Relaxed surfaces of AlFe5Co6 (I4/mmm)

Miller indices refer to the conventional cell with roughly a = 4.0 Å, c = 17.0 Å. A slab's termination, or an adsorbate's site, needn't be the most stable one. Unless it was free, the lattice is the bulk crystal's, which may come from another functional.

A (100) slab (6 Al, 36 Co and 30 Fe atoms, net moment 147.4 μB), relaxed in r2SCAN:
72
Lattice="4.0151 0 0 0 17.0502 0 0 0 24.1777" pbc="T T F"
Al 0 0 6.997
Fe 0 2.835 7.091
Fe 0 5.674 7.087
Co 2.008 7.084 7.119
Co 2.008 9.966 7.119
Fe 0 11.376 7.087
Fe 0 14.215 7.091
Co 2.008 1.458 7.156
Co 2.008 4.27 7.155
Fe 0 8.525 7.156
Co 2.008 12.78 7.155
Co 2.008 15.593 7.156
Fe 2.008 0 9.071
Co 0 1.457 9.076
Fe 2.008 2.856 9.067
Co 0 4.264 9.082
Fe 2.008 5.702 9.065
Co 0 7.063 9.1
Al 2.008 8.525 9.102
Co 0 9.988 9.1
Fe 2.008 11.348 9.065
Co 0 12.787 9.082
Fe 2.008 14.194 9.067
Co 0 15.593 9.076
Al 0 0 11.077
Co 2.008 1.462 11.089
Fe 0 2.825 11.077
Co 2.008 4.264 11.091
Fe 0 5.666 11.093
Co 2.008 7.065 11.098
Fe 0 8.525 11.102
Co 2.008 9.985 11.098
Fe 0 11.384 11.093
Co 2.008 12.786 11.091
Fe 0 14.226 11.077
Co 2.008 15.588 11.089
Fe 2.008 0 13.076
Co 0 1.46 13.08
Fe 2.008 2.859 13.085
Co 0 4.261 13.087
Fe 2.008 5.701 13.101
Co 0 7.063 13.089
Al 2.008 8.525 13.1
Co 0 9.987 13.089
Fe 2.008 11.35 13.101
Co 0 12.789 13.087
Fe 2.008 14.192 13.085
Co 0 15.59 13.08
Al 0 0 15.076
Co 2.008 1.463 15.078
Fe 0 2.823 15.113
Co 2.008 4.262 15.095
Fe 0 5.669 15.11
Co 2.008 7.068 15.102
Fe 0 8.525 15.107
Co 2.008 9.982 15.102
Fe 0 11.381 15.11
Co 2.008 12.789 15.095
Fe 0 14.227 15.113
Co 2.008 15.588 15.078
Fe 2.008 0 17.022
Co 0 4.255 17.023
Co 0 7.067 17.022
Co 0 9.983 17.022
Co 0 12.795 17.023
Co 0 1.441 17.059
Fe 2.008 2.851 17.091
Fe 2.008 5.69 17.086
Fe 2.008 11.36 17.086
Fe 2.008 14.199 17.091
Co 0 15.609 17.059
Al 2.008 8.525 17.181

A (116) slab (6 Al, 36 Co and 30 Fe atoms, net moment 147 μB), relaxed in r2SCAN:
72
Lattice="5.6782 0 0 0 12.0508 0 0 0 24.2363" pbc="T T F"
Al 2.839 2.015 7.041
Fe 0 6.04 7.103
Fe 2.839 6.048 7.114
Fe 2.839 10.04 7.103
Fe 0 10.068 7.136
Fe 0 1.996 7.169
Co 1.405 4.068 7.186
Co 4.273 4.068 7.186
Co 1.417 8.039 7.181
Co 4.261 8.039 7.181
Co 1.438 12.01 7.151
Co 4.24 12.01 7.151
Al 0 0.004 9.121
Fe 2.839 0.009 9.096
Co 1.423 2.043 9.142
Co 4.256 2.043 9.142
Fe 0 4.044 9.101
Fe 2.839 4.016 9.085
Co 1.421 6.037 9.113
Co 4.258 6.037 9.113
Fe 0 8.039 9.091
Fe 2.839 8.058 9.106
Co 1.419 10.03 9.092
Co 4.26 10.03 9.092
Fe 0 2.013 11.105
Fe 2.839 2.027 11.126
Co 1.42 4.03 11.118
Co 4.259 4.03 11.118
Fe 2.839 6.031 11.105
Fe 0 6.052 11.123
Co 1.42 8.02 11.094
Co 4.258 8.02 11.094
Fe 0 10.052 11.117
Al 2.839 10.057 11.116
Co 1.417 0.04 11.151
Co 4.261 0.04 11.151
Fe 0 0.022 13.131
Fe 2.839 0.001 13.113
Co 1.419 2.023 13.118
Co 4.259 2.023 13.118
Fe 0 4.026 13.11
Fe 2.839 4.04 13.131
Co 1.422 6.013 13.086
Co 4.256 6.013 13.086
Al 0 8.047 13.12
Fe 2.839 8.052 13.119
Co 1.419 10.084 13.142
Co 4.259 10.084 13.142
Co 1.418 0.016 15.124
Co 4.26 0.016 15.124
Fe 2.839 2.009 15.135
Co 1.417 4.01 15.094
Co 4.262 4.01 15.094
Fe 0 6.044 15.14
Al 2.839 6.049 15.115
Co 1.421 8.073 15.144
Co 4.258 8.073 15.144
Fe 0 10.046 15.13
Fe 2.839 10.065 15.145
Fe 0 2.037 15.151
Fe 0 0.005 17.122
Fe 2.839 0.013 17.133
Co 1.434 1.985 17.051
Co 4.244 1.985 17.051
Fe 2.839 4.057 17.067
Co 1.401 6.093 17.085
Co 4.277 6.093 17.085
Fe 2.839 8.036 17.101
Fe 0 8.063 17.133
Co 1.422 10.065 17.055
Co 4.256 10.065 17.055
Al 0 4.038 17.195

A (001) slab (2 Al, 12 Co and 10 Fe atoms, net moment 49.7 μB), relaxed in r2SCAN with the first 12 atoms held:
24
Lattice="4.0151 0 0 0 4.0151 0 0 0 29.7311" pbc="T T F"
Fe 0 0 11.282
Fe 2.008 2.008 11.311
Co 2.008 0 12.677
Co 0 2.008 12.677
Fe 0 0 14.136
Al 2.008 2.008 14.136
Co 2.008 0 15.595
Co 0 2.008 15.595
Fe 0 0 16.99
Fe 2.008 2.008 16.961
Co 2.008 0 18.399
Co 0 2.008 18.399
Co 2.008 0 7.161
Co 0 2.008 7.161
Fe 0 0 8.425
Fe 2.008 2.008 8.431
Co 2.008 0 9.912
Co 0 2.008 9.912
Fe 0 0 19.82
Fe 2.008 2.008 19.794
Co 2.008 0 21.231
Co 0 2.008 21.231
Fe 2.008 2.008 22.539
Al 0 0 22.67

A (101) slab (3 Al, 18 Co and 15 Fe atoms, net moment 74.3 μB), relaxed in r2SCAN with the first 14 atoms held:
36
Lattice="4.0151 0 0 -2.0075 8.7583 0 0 0 25.5416" pbc="T T F"
Fe 2.008 1.397 10.655
Co 0 2.769 10.978
Fe 2.008 4.167 11.308
Co 0 5.497 11.621
Al 2.008 6.918 11.955
Co 0 8.338 12.29
Fe 0 0.91 12.603
Co 2.008 2.308 12.932
Fe 0 3.68 13.255
Co 2.008 5.037 13.575
Fe 0 6.457 13.909
Co 2.008 7.878 14.244
Fe 2.008 0.477 14.563
Co 0 1.848 14.886
Co 0 3.707 7.184
Fe 2.008 5.134 7.499
Co 0 6.429 7.816
Al 2.008 7.876 7.983
Co 2.008 0.495 8.464
Fe 0 1.818 8.731
Co 2.008 3.215 8.991
Fe 0 4.588 9.336
Co 2.008 5.971 9.681
Fe 0 7.39 10.006
Co 0 0.034 10.344
Fe 2.008 3.245 15.227
Co 0 4.567 15.514
Al 2.008 6 15.834
Co 0 7.422 16.184
Fe 0 0.029 16.611
Co 2.008 1.393 16.793
Fe 0 2.73 17.171
Co 2.008 4.127 17.43
Fe 0 5.513 17.727
Co 2.008 6.903 18.07
Fe 0 8.29 18.344

A (114) slab (5 Al, 30 Co and 25 Fe atoms, net moment 124.2 μB), relaxed in r2SCAN with the first 24 atoms held:
60
Lattice="5.6782 0 0 2.8391 10.243 0 0 0 25.5698" pbc="T T F"
Al 2.839 7.095 10.614
Fe 5.678 7.095 10.614
Co 1.42 5.094 10.987
Co 4.259 5.094 10.987
Fe 2.839 3.146 11.395
Fe 5.678 3.17 11.411
Co 1.42 1.187 11.796
Co 4.259 1.187 11.796
Fe 2.839 9.447 12.181
Fe 5.678 9.47 12.196
Co 4.259 7.523 12.605
Co 7.098 7.523 12.605
Fe 2.839 5.521 12.977
Al 5.678 5.521 12.977
Co 1.42 3.52 13.35
Co 4.259 3.52 13.35
Fe 2.839 1.596 13.774
Fe 5.678 1.572 13.758
Co 4.259 9.856 14.159
Co 7.098 9.856 14.159
Fe 5.678 7.873 14.544
Fe 2.839 7.897 14.559
Co 4.259 5.949 14.968
Co 7.098 5.949 14.968
Co 1.415 4.345 7.198
Co 4.264 4.345 7.198
Fe 2.839 2.426 7.513
Fe 5.678 2.407 7.505
Co 1.408 0.488 7.923
Co 4.27 0.488 7.923
Al 5.678 8.684 8.207
Fe 2.839 8.686 8.327
Co 4.282 6.667 8.65
Co 7.074 6.667 8.65
Fe 5.678 4.738 9.021
Fe 2.839 4.782 9.03
Co 1.422 2.768 9.464
Co 4.256 2.768 9.464
Fe 2.839 0.785 9.805
Fe 5.678 0.813 9.819
Co 4.261 9.099 10.246
Co 7.095 9.099 10.246
Al 2.839 3.955 15.328
Fe 5.678 3.956 15.351
Co 1.418 1.947 15.707
Co 4.261 1.947 15.707
Fe 2.839 -0.001 16.108
Fe 5.678 0.024 16.118
Co 4.258 8.268 16.521
Co 7.098 8.268 16.521
Fe 2.839 6.267 16.941
Fe 5.678 6.305 16.981
Co 1.397 4.374 17.249
Co 4.281 4.374 17.249
Fe 2.839 2.382 17.633
Al 5.678 2.384 17.753
Co 1.432 0.322 18.011
Co 4.247 0.322 18.011
Fe 2.839 8.701 18.402
Fe 5.678 8.727 18.405
